Relaxed structures: Fm-3m AgBr(110) on I-42d CuInS2(110)

2 cells of AgBr(110) on 1 of CuInS2(110), with [1-12] along [1-11]; the film is strained by −3.3% and −4.2% in the plane and +5.4% along its normal. The learned potential PET-MAD placed the film on the substrate, for up to three pairs of terminations. DFT then relaxed up to 6 Å on each side of the interface, with the rest of the substrate held and the rest of the film rigid, and the same atoms of each slab alone.

The interface (22 Ag, 22 Br, 12 Cu, 12 In and 24 S atoms), relaxed in r2SCAN+rVV10:
92
Lattice="6.7768 0 0 -2.3177 6.3681 0 0 0 60.48" pbc="T T F"
S 1.046 3.769 7.487
S 5.702 0.843 7.611
In 1.35 5.997 8.219
Cu -0.854 2.984 8.287
Cu 2.058 3.312 9.469
In 0.067 0.03 9.636
S 4.342 3.916 9.556
S 2.329 0.976 9.776
S 1.138 4.064 11.462
In 5.593 3.179 11.571
Cu 1.089 6.367 11.571
S 5.591 0.704 11.696
S 2.187 0.704 13.408
Cu 0 0 13.52
In 2.23 3.184 13.52
S 4.546 4.072 13.633
S 5.705 0.888 15.351
In 3.388 0 15.464
Cu -1.159 3.184 15.464
S 1.028 3.888 15.577
S 4.416 3.888 17.295
In 0 0 17.407
Cu 2.23 3.184 17.407
S 2.316 0.888 17.52
S 1.157 4.072 19.238
Cu 3.388 0 19.351
In -1.159 3.184 19.351
S 5.575 0.704 19.464
S 2.187 0.704 21.182
Cu 0 0 21.294
In 2.23 3.184 21.294
S 4.546 4.072 21.407
S 5.705 0.888 23.125
In 3.388 0 23.238
Cu -1.159 3.184 23.238
S 1.028 3.888 23.351
S 4.414 3.884 25.065
Cu 2.224 3.19 25.183
In 4.459 6.365 25.177
S 2.311 0.896 25.286
S 1.151 4.106 27.001
Cu 3.374 0.024 27.126
In -1.145 3.18 27.112
S 5.554 0.704 27.225
Cu -2.161 6.203 28.769
S 2.219 0.674 28.971
In 2.253 3.099 28.966
S 4.543 3.99 29.179
Ag 3.318 0.562 31.139
Br 5.964 0.836 31.273
Br 1.301 3.885 31.322
Ag -1.247 5.121 31.312
Ag 2.503 5.608 33.435
Ag 0.103 2.226 33.528
Br 4.564 3.766 33.495
Br 2.356 0.585 33.641
Br 1.251 3.822 35.593
Br 5.784 0.632 35.705
Ag 3.487 2.21 35.688
Ag -1.103 5.284 35.656
Br 2.389 0.601 37.807
Ag 0.116 2.193 37.807
Br 4.619 3.785 37.807
Ag 2.345 5.377 37.807
Br 5.778 0.601 39.946
Ag 3.504 2.193 39.946
Br 1.231 3.785 39.946
Ag -1.043 5.377 39.946
Br 2.389 0.601 42.086
Ag 0.116 2.193 42.086
Br 4.619 3.785 42.086
Ag 2.345 5.377 42.086
Br 5.778 0.601 44.225
Ag 3.504 2.193 44.225
Br 1.231 3.785 44.225
Ag -1.043 5.377 44.225
Br 2.389 0.601 46.365
Ag 0.116 2.193 46.365
Br 4.619 3.785 46.365
Ag 2.345 5.377 46.365
Ag 3.5 2.192 48.436
Ag -1.047 5.376 48.436
Br 5.781 0.607 48.564
Br 1.234 3.791 48.564
Br 2.387 0.599 50.562
Br 4.617 3.783 50.562
Ag 0.128 2.211 50.894
Ag 2.357 5.395 50.894
Ag 3.513 2.181 52.561
Ag -1.035 5.365 52.561
Br 5.795 0.61 52.974
Br 1.248 3.794 52.974

The strained slab of Fm-3m AgBr(110) alone (22 Ag and 22 Br atoms), relaxed in r2SCAN+rVV10:
44
Lattice="6.7768 0 0 -2.3177 6.3681 0 0 0 35.84" pbc="T T F"
Br 5.938 0.639 6.801
Br 1.054 4.32 6.837
Ag -1.186 5.469 7.455
Ag 0.988 2.117 8.22
Ag 5.209 1.103 9.253
Ag 2.024 4.648 9.311
Br 4.629 3.839 9.522
Br 2.464 0.601 9.748
Ag -1.09 5.277 11.748
Br 5.824 0.595 11.798
Ag 3.529 2.23 11.832
Br 1.239 3.801 11.773
Br 2.383 0.595 13.928
Ag 0.11 2.187 13.928
Br 4.613 3.779 13.928
Ag 2.339 5.371 13.928
Br 5.772 0.595 16.067
Ag 3.498 2.187 16.067
Br 1.224 3.779 16.067
Ag -1.049 5.371 16.067
Br 2.383 0.595 18.206
Ag 0.11 2.187 18.206
Br 4.613 3.779 18.206
Ag 2.339 5.371 18.206
Br 5.772 0.595 20.346
Ag 3.498 2.187 20.346
Br 1.224 3.779 20.346
Ag -1.049 5.371 20.346
Br 2.383 0.595 22.485
Ag 0.11 2.187 22.485
Br 4.613 3.779 22.485
Ag 2.339 5.371 22.485
Ag 3.494 2.186 24.556
Ag -1.053 5.37 24.556
Br 5.774 0.601 24.685
Br 1.227 3.785 24.685
Br 2.381 0.592 26.683
Br 4.61 3.776 26.683
Ag 0.121 2.204 27.015
Ag 2.351 5.388 27.015
Ag 3.506 2.175 28.682
Ag -1.041 5.359 28.682
Br 5.789 0.604 29.095
Br 1.242 3.788 29.095
